Relaxed crystal structures

SrSc2TiS6 (P-3m1), relaxed in r2SCAN:
{"group": "P-3m1", "cell": {"a": 3.741, "c": 18.86}, "sites": [["Sr", "1a", 0, 0, 0], ["Sc", "2d", "1/3", "2/3", 0.1904], ["Ti", "1b", 0, 0, 0.5], ["S", "2c", 0, 0, 0.2543], ["S", "2d", "1/3", "2/3", 0.433], ["S", "2d", "1/3", "2/3", 0.8985]]}

SrSc2TiS6 (C2/m), relaxed in r2SCAN:
{"group": "C2/m", "cell": {"a": 6.276, "b": 10.97, "c": 7.309, "beta": 105.81}, "sites": [["Sr", "2c", 0, 0, 0.5], ["Ti", "2b", 0, 0.5, 0], ["Sc", "4g", 0, 0.1662, 0], ["S", "4i", 0.2441, 0, 0.2013], ["S", "8j", 0.2215, 0.3405, 0.2002]]}

SrSc2TiS6 (Pnma), relaxed in r2SCAN:
{"group": "Pnma", "cell": {"a": 11.598, "b": 10.917, "c": 13.651}, "sites": [["Sr", "8d", 0.7612, 0.5646, 0.6703], ["Ti", "4c", 0.4212, 0.25, 0.0941], ["Sc", "8d", 0.4194, 0.5837, 0.0986], ["Ti", "4c", 0.4446, 0.25, 0.6199], ["Sc", "8d", 0.4399, 0.584, 0.6038], ["S", "4c", 0.2111, 0.25, 0.1593], ["S", "8d", 0.2008, 0.5899, 0.1467], ["S", "4c", 0.1186, 0.25, 0.4662], ["S", "8d", 0.1221, 0.5919, 0.4798], ["S", "4c", 0.5184, 0.25, 0.7821], ["S", "8d", 0.528, 0.5895, 0.7851], ["S", "4c", 0.4091, 0.25, 0.434], ["S", "8d", 0.4167, 0.5903, 0.4213]]}

SrSc2TiS6 (Cmcm), relaxed in r2SCAN:
{"group": "Cmcm", "cell": {"a": 10.961, "b": 6.271, "c": 14.11}, "sites": [["Sr", "4c", 0, 0.3403, 0.25], ["Ti", "4a", 0, 0, 0], ["Sc", "8e", 0.3338, 0, 0], ["S", "8f", 0, 0.6798, 0.1004], ["S", "16h", 0.1594, 0.1581, 0.0998]]}

SrSc2TiS6 (R-3), relaxed in r2SCAN:
{"group": "R-3", "cell": {"a": 6.299, "c": 21.358}, "sites": [["Sr", "3a", 0, 0, 0], ["Ti", "3b", 0, 0, 0.5], ["Sc", "6c", 0, 0, 0.1736], ["S", "18f", 0.322, 0.9789, 0.1006]]}

SrSc2TiS6 (P-31m), relaxed in r2SCAN:
{"group": "P-31m", "cell": {"a": 6.31, "c": 7.238}, "sites": [["Sr", "1b", 0, 0, 0.5], ["Ti", "1a", 0, 0, 0], ["Sc", "2c", "1/3", "2/3", 0], ["S", "6k", 0.3193, 0, 0.1949]]}

SrSc2TiS6 (P21/c), relaxed in r2SCAN:
{"group": "P2_1/c", "cell": {"a": 6.35, "b": 18.843, "c": 7.433, "beta": 106.5}, "sites": [["Sr", "4e", 0.6797, 0.2441, 0.4122], ["Ti", "4e", 0.1799, 0.13, 0.0278], ["Sc", "4e", 0.1984, 0.1222, 0.537], ["Sc", "4e", 0.7356, 0.0395, 0.1834], ["S", "4e", 0.4505, 0.0944, 0.3297], ["S", "4e", 0.4455, 0.0842, 0.8693], ["S", "2a", 0, 0, 0], ["S", "2c", 0, 0, 0.5], ["S", "4e", 0.3133, 0.248, 0.0703], ["S", "4e", 0.9303, 0.1561, 0.2169], ["S", "4e", 0.9349, 0.1556, 0.7367]]}

SrSc2TiS6 (P212121), relaxed in r2SCAN:
{"group": "P2_12_12_1", "cell": {"a": 11.615, "b": 10.991, "c": 13.646}, "sites": [["Sr", "4a", 0.7643, 0.2353, 0.9212], ["Sr", "4a", 0.7634, 0.6016, 0.9223], ["Ti", "4a", 0.4258, 0.2514, 0.3456], ["Sc", "4a", 0.4185, 0.5799, 0.3496], ["Sc", "4a", 0.419, 0.9171, 0.3474], ["Ti", "4a", 0.447, 0.2495, 0.8529], ["Sc", "4a", 0.4348, 0.5843, 0.8633], ["Sc", "4a", 0.4431, 0.9169, 0.8562], ["S", "4a", 0.2093, 0.2468, 0.3939], ["S", "4a", 0.1979, 0.5956, 0.3948], ["S", "4a", 0.1975, 0.91, 0.4048], ["S", "4a", 0.116, 0.2546, 0.7223], ["S", "4a", 0.1206, 0.5896, 0.7289], ["S", "4a", 0.123, 0.9138, 0.7227], ["S", "4a", 0.5266, 0.2491, 0.0295], ["S", "4a", 0.536, 0.5914, 0.0362], ["S", "4a", 0.5257, 0.9035, 0.0366], ["S", "4a", 0.4115, 0.2496, 0.6836], ["S", "4a", 0.4157, 0.5873, 0.6762], ["S", "4a", 0.4134, 0.9122, 0.6704]]}

SrSc2TiS6 (P21/c), relaxed in r2SCAN:
{"group": "P2_1/c", "cell": {"a": 10.931, "b": 11.62, "c": 14.165, "beta": 105.33}, "sites": [["Sr", "4e", 0.8282, 0.2628, 0.1726], ["Sr", "4e", 0.4573, 0.2641, 0.1695], ["Ti", "4e", 0.0558, 0.4311, 0.9045], ["Sc", "4e", 0.3812, 0.4192, 0.9041], ["Sc", "4e", 0.7191, 0.417, 0.8998], ["Ti", "4e", 0.7911, 0.9372, 0.1082], ["Sc", "4e", 0.1184, 0.945, 0.1068], ["Sc", "4e", 0.454, 0.9402, 0.1049], ["S", "4e", 0.9575, 0.7969, 0.1415], ["S", "4e", 0.6435, 0.802, 0.1502], ["S", "4e", 0.3022, 0.7981, 0.161], ["S", "4e", 0.9343, 0.3813, 0.0245], ["S", "4e", 0.2487, 0.3816, 0.0242], ["S", "4e", 0.5938, 0.3743, 0.0288], ["S", "4e", 0.8563, 0.4672, 0.784], ["S", "4e", 0.1673, 0.4748, 0.788], ["S", "4e", 0.5075, 0.4709, 0.7819], ["S", "4e", 0.9363, 0.0835, 0.0758], ["S", "4e", 0.617, 0.0866, 0.08], ["S", "4e", 0.2717, 0.0899, 0.0641]]}

SrSc2TiS6 (C2/c), relaxed in r2SCAN:
{"group": "C2/c", "cell": {"a": 6.319, "b": 10.895, "c": 14.704, "beta": 107.05}, "sites": [["Sr", "4e", 0, 0.1713, 0.25], ["Ti", "4a", 0, 0, 0], ["Sc", "8f", -0.0007, 0.3332, -0.0001], ["S", "8f", 0.75, -0.0006, 0.1001], ["S", "8f", 0.2285, 0.1591, 0.1001], ["S", "8f", 0.2287, 0.8403, 0.1008]]}

SrSc2TiS6 (P21/c), relaxed in r2SCAN:
{"group": "P2_1/n", "cell": {"a": 10.953, "b": 13.618, "c": 12.184, "beta": 107.16}, "sites": [["Sr", "4e", 0.6536, 0.1712, 0.2635], ["Sr", "4e", 0.0255, 0.1702, 0.2648], ["Ti", "4e", 0.3868, 0.9015, 0.4247], ["Sc", "4e", 0.7191, 0.9044, 0.4163], ["Sc", "4e", 0.0582, 0.9018, 0.4206], ["Ti", "4e", 0.2279, 0.1006, 0.9494], ["Sc", "4e", 0.5606, 0.1062, 0.938], ["Sc", "4e", 0.8961, 0.1147, 0.9365], ["S", "4e", 0.343, 0.1555, 0.8019], ["S", "4e", 0.0293, 0.1428, 0.8021], ["S", "4e", 0.6787, 0.1451, 0.7894], ["S", "4e", 0.5355, 0.0271, 0.3842], ["S", "4e", 0.2185, 0.0213, 0.3801], ["S", "4e", 0.8766, 0.0311, 0.3763], ["S", "4e", 0.5624, 0.7849, 0.4614], ["S", "4e", 0.2527, 0.7847, 0.4763], ["S", "4e", 0.904, 0.7821, 0.4728], ["S", "4e", 0.4356, 0.078, 0.084], ["S", "4e", 0.1174, 0.0734, 0.0838], ["S", "4e", 0.7801, 0.0708, 0.0906]]}

TiS2 (Pnma), relaxed in r2SCAN:
{"group": "Pnma", "cell": {"a": 11.169, "b": 3.428, "c": 13.048}, "sites": [["Ti", "4c", 0.4246, 0.25, 0.0953], ["Ti", "4c", 0.4432, 0.25, 0.6039], ["S", "4c", 0.1995, 0.25, 0.1428], ["S", "4c", 0.123, 0.25, 0.4716], ["S", "4c", 0.5327, 0.25, 0.7838], ["S", "4c", 0.4071, 0.25, 0.4249]]}

SrSc2TiS6 (C2/m), relaxed in r2SCAN+rVV10:
{"group": "C2/m", "cell": {"a": 6.256, "b": 10.923, "c": 7.244, "beta": 105.83}, "sites": [["Sr", "2c", 0, 0, 0.5], ["Ti", "2b", 0, 0.5, 0], ["Sc", "4g", 0, 0.1662, 0], ["S", "4i", 0.2455, 0, 0.2035], ["S", "8j", 0.2215, 0.3399, 0.2024]]}

SrSc2TiS6 (P212121), relaxed in r2SCAN+rVV10:
{"group": "P2_12_12_1", "cell": {"a": 11.558, "b": 10.949, "c": 13.594}, "sites": [["Sr", "4a", 0.7644, 0.2355, 0.9215], ["Sr", "4a", 0.7636, 0.6008, 0.9225], ["Ti", "4a", 0.4255, 0.2513, 0.3453], ["Sc", "4a", 0.4183, 0.5798, 0.3497], ["Sc", "4a", 0.4188, 0.9169, 0.3472], ["Ti", "4a", 0.4472, 0.2494, 0.8528], ["Sc", "4a", 0.4351, 0.5843, 0.8634], ["Sc", "4a", 0.4434, 0.9168, 0.8563], ["S", "4a", 0.2097, 0.247, 0.3942], ["S", "4a", 0.1981, 0.5954, 0.3952], ["S", "4a", 0.1977, 0.9101, 0.405], ["S", "4a", 0.1169, 0.2549, 0.722], ["S", "4a", 0.1213, 0.5892, 0.7285], ["S", "4a", 0.1238, 0.9138, 0.7224], ["S", "4a", 0.5265, 0.2492, 0.0293], ["S", "4a", 0.5353, 0.5911, 0.0363], ["S", "4a", 0.5263, 0.9036, 0.0361], ["S", "4a", 0.4104, 0.2498, 0.6833], ["S", "4a", 0.4147, 0.5869, 0.6761], ["S", "4a", 0.4125, 0.9123, 0.6702]]}
